Relaxed structures: P63/mmc Ti2AlN(0001) on Fm-3m Xe(111)

9 cells of Ti2AlN(0001) on 4 of Xe(111), with [2-1-10] along [10-1]; the film is strained by −3.0% and −3.0% in the plane and +1.8% along its normal. The learned potential PET-MAD placed the film on the substrate, for up to three pairs of terminations. DFT then relaxed up to 6 Å on each side of the interface, with the rest of the substrate held and the rest of the film rigid, and the same atoms of each slab alone.

The interface (18 Al, 18 N, 36 Ti and 24 Xe atoms), relaxed in r2SCAN+rVV10:
96
Lattice="8.6563 0 0 -4.3282 7.4966 0 0 0 48" pbc="T T F"
Xe 2.156 1.24 7.27
Xe 6.484 1.24 7.27
Xe -0.009 4.989 7.27
Xe 4.32 4.989 7.27
Xe -0.012 2.498 10.883
Xe 4.316 2.498 10.883
Xe -2.176 6.246 10.883
Xe 2.152 6.246 10.883
Xe 0 0 14.493
Xe 4.328 0 14.493
Xe -2.164 3.748 14.493
Xe 2.164 3.748 14.493
Xe 2.164 1.249 18.027
Xe 6.492 1.249 18.027
Xe 0 4.998 18.027
Xe 4.328 4.998 18.027
Xe 0.027 2.495 21.57
Xe 4.356 2.495 21.569
Xe -2.135 6.245 21.588
Xe 2.203 6.25 21.597
Xe 4.367 0.016 25.114
Xe -2.107 3.748 25.105
Xe 2.21 3.763 25.104
Xe 0.064 0.013 25.164
Ti 0.191 0.165 29.23
Ti 3.077 0.166 29.243
Ti 5.962 0.166 29.246
Ti -1.252 2.664 29.245
Ti 1.635 2.664 29.242
Ti -2.695 5.162 29.247
Ti 3.077 5.162 29.247
Ti 4.52 2.664 29.254
Ti 0.191 5.163 29.25
N 0.2 1.825 30.411
N 3.086 1.826 30.418
N 5.971 1.826 30.419
N -1.242 4.325 30.417
N 1.643 4.325 30.416
N 4.528 4.324 30.42
N -2.686 6.824 30.412
N 0.2 6.823 30.416
N 3.087 6.824 30.412
Ti 1.646 0.99 31.598
Ti 4.533 0.989 31.602
Ti 7.42 0.99 31.598
Ti 0.205 3.488 31.6
Ti 3.089 3.49 31.603
Ti 5.977 3.49 31.603
Ti -1.239 5.989 31.6
Ti 1.648 5.989 31.6
Ti 4.533 5.99 31.599
Al 0.199 0.163 33.871
Al 3.084 0.163 33.871
Al 5.97 0.163 33.871
Al -1.244 2.662 33.871
Al 1.642 2.662 33.871
Al 4.527 2.662 33.871
Al -2.686 5.16 33.871
Al 0.199 5.16 33.871
Al 3.085 5.16 33.871
Ti 1.641 0.995 36.105
Ti 4.527 0.995 36.105
Ti 7.412 0.995 36.105
Ti 0.198 3.494 36.105
Ti 3.084 3.494 36.105
Ti 5.969 3.494 36.105
Ti -1.244 5.993 36.105
Ti 1.641 5.993 36.105
Ti 4.527 5.993 36.105
N 0.198 1.829 37.299
N 3.084 1.829 37.299
N 5.969 1.829 37.299
N -1.244 4.328 37.299
N 1.641 4.328 37.299
N 4.527 4.328 37.299
N -2.687 6.827 37.299
N 0.198 6.827 37.299
N 3.084 6.827 37.299
Ti 0.199 0.161 38.494
Ti 3.085 0.161 38.494
Ti 5.97 0.161 38.494
Ti -1.243 2.66 38.494
Ti 1.642 2.66 38.494
Ti 4.528 2.66 38.494
Ti -2.686 5.159 38.494
Ti 0.199 5.159 38.494
Ti 3.085 5.159 38.494
Al 1.642 0.992 40.744
Al 4.527 0.992 40.744
Al 7.413 0.992 40.744
Al 0.199 3.491 40.744
Al 3.085 3.491 40.744
Al 5.97 3.491 40.744
Al -1.243 5.989 40.744
Al 1.642 5.989 40.744
Al 4.527 5.989 40.744

The strained slab of P63/mmc Ti2AlN(0001) alone (18 Al, 18 N and 36 Ti atoms), relaxed in r2SCAN+rVV10:
72
Lattice="8.6563 0 0 -4.3282 7.4966 0 0 0 25.6" pbc="T T F"
Ti 0.193 0.174 7.051
Ti 3.078 0.174 7.051
Ti 5.964 0.174 7.051
Ti -1.25 2.672 7.051
Ti 1.636 2.672 7.051
Ti 4.521 2.673 7.051
Ti -2.692 5.171 7.051
Ti 0.193 5.171 7.051
Ti 3.078 5.171 7.051
N 0.202 1.834 8.223
N 3.088 1.834 8.223
N 5.973 1.834 8.223
N -1.24 4.333 8.223
N 1.645 4.333 8.223
N 4.53 4.333 8.223
N -2.683 6.832 8.223
N 0.202 6.832 8.223
N 3.088 6.832 8.223
Ti 1.649 0.999 9.413
Ti 4.535 0.999 9.413
Ti 7.42 0.999 9.413
Ti 0.207 3.498 9.413
Ti 3.092 3.498 9.413
Ti 5.978 3.498 9.413
Ti -1.236 5.997 9.413
Ti 1.649 5.997 9.413
Ti 4.535 5.997 9.413
Al 0.2 0.171 11.68
Al 3.086 0.171 11.68
Al 5.971 0.171 11.68
Al -1.243 2.67 11.68
Al 1.643 2.67 11.68
Al 4.528 2.67 11.68
Al -2.685 5.168 11.68
Al 0.2 5.168 11.68
Al 3.085 5.168 11.68
Ti 1.642 1.003 13.914
Ti 4.527 1.003 13.914
Ti 7.413 1.003 13.914
Ti 0.199 3.502 13.914
Ti 3.085 3.502 13.914
Ti 5.97 3.502 13.914
Ti -1.243 6.001 13.914
Ti 1.642 6.001 13.914
Ti 4.527 6.001 13.914
N 0.199 1.837 15.109
N 3.085 1.837 15.109
N 5.97 1.837 15.109
N -1.243 4.336 15.109
N 1.642 4.336 15.109
N 4.528 4.336 15.109
N -2.686 6.835 15.109
N 0.199 6.835 15.109
N 3.085 6.835 15.109
Ti 0.2 0.169 16.303
Ti 3.086 0.169 16.303
Ti 5.971 0.169 16.303
Ti -1.242 2.668 16.303
Ti 1.643 2.668 16.303
Ti 4.529 2.668 16.303
Ti -2.685 5.167 16.303
Ti 0.2 5.167 16.303
Ti 3.086 5.167 16.303
Al 1.643 1 18.553
Al 4.528 1 18.553
Al 7.414 1 18.553
Al 0.2 3.499 18.553
Al 3.086 3.499 18.553
Al 5.971 3.499 18.553
Al -1.242 5.997 18.553
Al 1.643 5.997 18.553
Al 4.528 5.997 18.553

The interface (18 Al, 18 N, 36 Ti and 24 Xe atoms), relaxed in r2SCAN+rVV10:
96
Lattice="8.6563 0 0 -4.3282 7.4966 0 0 0 48" pbc="T T F"
Xe 2.156 1.24 7.275
Xe 6.484 1.24 7.275
Xe -0.009 4.989 7.275
Xe 4.32 4.989 7.275
Xe -0.012 2.498 10.888
Xe 4.316 2.498 10.888
Xe -2.176 6.246 10.888
Xe 2.152 6.246 10.888
Xe 0 0 14.498
Xe 4.328 0 14.498
Xe -2.164 3.748 14.498
Xe 2.164 3.748 14.498
Xe 2.164 1.249 18.032
Xe 6.492 1.249 18.032
Xe 0 4.998 18.032
Xe 4.328 4.998 18.032
Xe -0.012 2.474 21.578
Xe 4.314 2.478 21.583
Xe -2.174 6.223 21.58
Xe 2.15 6.227 21.577
Xe 2.151 3.708 25.11
Xe 6.484 3.72 25.111
Xe -0.018 7.464 25.107
Xe 4.305 7.452 25.101
Al 1.233 1.137 29.215
Al 4.116 1.14 29.22
Al 7.005 1.135 29.211
Al -0.209 3.631 29.213
Al 2.679 3.633 29.222
Al 5.559 3.633 29.22
Al -1.656 6.135 29.216
Al 1.236 6.133 29.213
Al 4.12 6.131 29.217
Ti 2.681 0.3 31.472
Ti 5.565 0.3 31.47
Ti 8.452 0.299 31.467
Ti 1.238 2.799 31.47
Ti 4.123 2.799 31.473
Ti 7.008 2.799 31.47
Ti -0.205 5.298 31.472
Ti 2.68 5.298 31.471
Ti 5.566 5.298 31.472
N -0.205 1.965 32.68
N 2.68 1.965 32.681
N 5.566 1.965 32.681
N -1.647 4.464 32.681
N 1.237 4.465 32.681
N 4.123 4.465 32.681
N -3.091 6.963 32.681
N -0.205 6.963 32.681
N 2.68 6.964 32.68
Ti 1.235 1.134 33.872
Ti 4.121 1.134 33.872
Ti 7.006 1.134 33.871
Ti -0.207 3.633 33.872
Ti 2.678 3.633 33.872
Ti 5.564 3.633 33.872
Ti -1.65 6.131 33.872
Ti 1.236 6.131 33.872
Ti 4.12 6.132 33.872
Al 2.68 0.297 36.122
Al 5.566 0.297 36.122
Al 8.451 0.297 36.122
Al 1.237 2.796 36.122
Al 4.123 2.796 36.122
Al 7.008 2.796 36.122
Al -0.205 5.295 36.122
Al 2.68 5.295 36.122
Al 5.566 5.295 36.122
Ti 1.24 1.132 38.364
Ti 4.125 1.132 38.364
Ti 7.011 1.132 38.364
Ti -0.203 3.631 38.364
Ti 2.683 3.631 38.364
Ti 5.568 3.631 38.364
Ti -1.645 6.13 38.364
Ti 1.24 6.13 38.364
Ti 4.125 6.13 38.364
N -0.204 1.964 39.557
N 2.681 1.964 39.557
N 5.566 1.964 39.557
N -1.647 4.463 39.557
N 1.238 4.463 39.557
N 4.124 4.463 39.557
N -3.09 6.962 39.557
N -0.204 6.962 39.557
N 2.681 6.962 39.557
Ti 2.684 0.297 40.752
Ti 5.569 0.297 40.752
Ti 8.454 0.297 40.752
Ti 1.241 2.796 40.752
Ti 4.126 2.796 40.752
Ti 7.012 2.796 40.752
Ti -0.202 5.295 40.752
Ti 2.684 5.295 40.752
Ti 5.569 5.295 40.752

The strained slab of P63/mmc Ti2AlN(0001) alone (18 Al, 18 N and 36 Ti atoms), relaxed in r2SCAN+rVV10:
72
Lattice="8.6563 0 0 -4.3282 7.4966 0 0 0 25.6" pbc="T T F"
Al 1.232 1.124 7.022
Al 4.117 1.124 7.022
Al 7.003 1.124 7.022
Al -0.211 3.623 7.022
Al 2.675 3.623 7.022
Al 5.56 3.623 7.022
Al -1.654 6.122 7.022
Al 1.232 6.122 7.022
Al 4.117 6.122 7.022
Ti 2.679 0.289 9.274
Ti 5.564 0.289 9.274
Ti 8.45 0.289 9.274
Ti 1.236 2.788 9.274
Ti 4.121 2.788 9.274
Ti 7.007 2.788 9.274
Ti -0.207 5.287 9.274
Ti 2.679 5.287 9.274
Ti 5.564 5.287 9.274
N -0.206 1.955 10.483
N 2.679 1.955 10.483
N 5.565 1.955 10.483
N -1.649 4.454 10.483
N 1.236 4.454 10.483
N 4.122 4.454 10.483
N -3.092 6.953 10.483
N -0.206 6.953 10.483
N 2.679 6.953 10.483
Ti 1.234 1.123 11.674
Ti 4.12 1.123 11.674
Ti 7.005 1.123 11.674
Ti -0.208 3.622 11.674
Ti 2.677 3.622 11.674
Ti 5.563 3.622 11.674
Ti -1.651 6.121 11.674
Ti 1.234 6.121 11.674
Ti 4.12 6.121 11.674
Al 2.679 0.29 13.921
Al 5.564 0.29 13.921
Al 8.45 0.29 13.921
Al 1.236 2.789 13.921
Al 4.122 2.789 13.921
Al 7.007 2.789 13.921
Al -0.207 5.287 13.921
Al 2.679 5.287 13.921
Al 5.564 5.287 13.921
Ti 1.238 1.124 16.163
Ti 4.124 1.124 16.163
Ti 7.009 1.124 16.163
Ti -0.204 3.623 16.163
Ti 2.681 3.623 16.163
Ti 5.567 3.623 16.163
Ti -1.647 6.122 16.163
Ti 1.239 6.122 16.163
Ti 4.124 6.122 16.163
N -0.206 1.957 17.356
N 2.679 1.957 17.356
N 5.565 1.957 17.356
N -1.649 4.455 17.356
N 1.237 4.455 17.356
N 4.122 4.455 17.356
N -3.091 6.954 17.356
N -0.206 6.954 17.356
N 2.679 6.954 17.356
Ti 2.682 0.289 18.552
Ti 5.568 0.289 18.552
Ti 8.453 0.289 18.552
Ti 1.239 2.788 18.552
Ti 4.125 2.788 18.552
Ti 7.01 2.788 18.552
Ti -0.203 5.287 18.552
Ti 2.682 5.287 18.552
Ti 5.568 5.287 18.552
